Relaxed surfaces of Ti9Sb6Te6K4 (Pm)

Miller indices refer to the conventional cell with roughly a = 7.0 Å, b = 4.1 Å, c = 47.8 Å, beta = 92.8°. A slab's termination, or an adsorbate's site, needn't be the most stable one. Unless it was free, the lattice is the bulk crystal's, which may come from another functional.

A (001) slab (8 K, 12 Sb, 12 Te and 18 Ti atoms, net moment 0.9 μB), relaxed in r2SCAN+rVV10 with the first 41 atoms held:
50
Lattice="4.0491 0 0 0 6.9824 0 0 0 62.5921" pbc="T T F"
Sb 0 2.552 12.415
Sb 2.025 6.099 13.132
Ti 2.025 3.431 14.275
Ti 0 0.612 14.425
Sb 0 4.908 15.683
Sb 2.025 1.429 16.142
Ti 2.025 4.008 17.479
Ti 0 6.978 17.528
Te 0 2.608 18.92
Te 2.025 6.103 19.25
K 2.025 1.573 21.525
K 0 4.862 21.633
Te 0 0.321 24.007
Te 2.025 3.817 24.177
Ti 0 2.537 25.674
Ti 2.025 6.26 25.661
Sb 0 4.999 27.179
Sb 2.025 1.492 27.325
Ti 0 2.754 28.793
Ti 2.025 6.063 28.785
Sb 0 0.347 30.254
Sb 2.025 3.811 30.396
Ti 0 2.572 31.925
Ti 2.025 6.254 31.888
Te 0 5.019 33.417
Te 2.025 1.481 33.555
K 2.025 3.869 35.885
K 0 0.367 36.093
Te 0 2.904 38.328
K 2.025 1.772 40.739
K 0 5.014 40.906
Te 0 0.499 43.131
Te 2.025 4.003 43.459
Ti 2.025 6.579 44.849
Ti 0 2.613 44.897
Sb 0 5.195 46.271
Sb 2.025 1.675 46.647
Ti 0 3.105 48.026
Ti 2.025 6.086 47.988
Sb 0 0.557 49.342
Sb 2.025 3.98 49.762
K 0 1.763 8.667
Te 0 5.093 9.292
Ti 2.025 4.256 11.17
Ti 0 6.808 11.455
Ti 2.025 6.621 51.09
Ti 0 2.568 51.224
Te 0 5.209 52.458
Te 2.025 1.652 52.959
K 2.025 4.411 54.87

A (001) slab (8 K, 12 Sb, 12 Te and 18 Ti atoms, net moment 1.4 μB), relaxed in r2SCAN+rVV10 with the first 41 atoms held:
50
Lattice="4.0491 0 0 0 6.9824 0 0 0 61.8569" pbc="T T F"
Ti 2.025 3.431 12.637
Ti 0 0.612 12.787
Sb 0 4.908 14.045
Sb 2.025 1.429 14.504
Ti 2.025 4.008 15.841
Ti 0 6.978 15.889
Te 0 2.608 17.282
Te 2.025 6.103 17.612
K 2.025 1.573 19.887
K 0 4.862 19.995
Te 0 0.321 22.369
Te 2.025 3.817 22.539
Ti 0 2.537 24.036
Ti 2.025 6.26 24.023
Sb 0 4.999 25.541
Sb 2.025 1.492 25.687
Ti 2.025 6.063 27.146
Ti 0 2.754 27.155
Sb 0 0.347 28.616
Sb 2.025 3.811 28.758
Ti 2.025 6.254 30.249
Ti 0 2.572 30.287
Te 0 5.019 31.778
Te 2.025 1.481 31.917
K 2.025 3.869 34.247
K 0 0.367 34.455
Te 0 2.904 36.69
K 2.025 1.772 39.101
K 0 5.014 39.268
Te 0 0.499 41.493
Te 2.025 4.003 41.821
Ti 2.025 6.579 43.211
Ti 0 2.613 43.259
Sb 0 5.195 44.633
Sb 2.025 1.675 45.009
Ti 0 3.105 46.388
Ti 2.025 6.086 46.35
Sb 0 0.557 47.704
Sb 2.025 3.98 48.124
Ti 2.025 6.615 49.433
Ti 0 2.578 49.574
Te 0 5.047 7.796
Ti 2.025 4.267 9.528
Ti 0 6.853 9.81
Sb 0 2.558 10.767
Sb 2.025 6.094 11.513
Te 0 5.208 50.882
Te 2.025 1.678 51.276
K 2.025 4.179 53.364
K 0 0.477 53.617
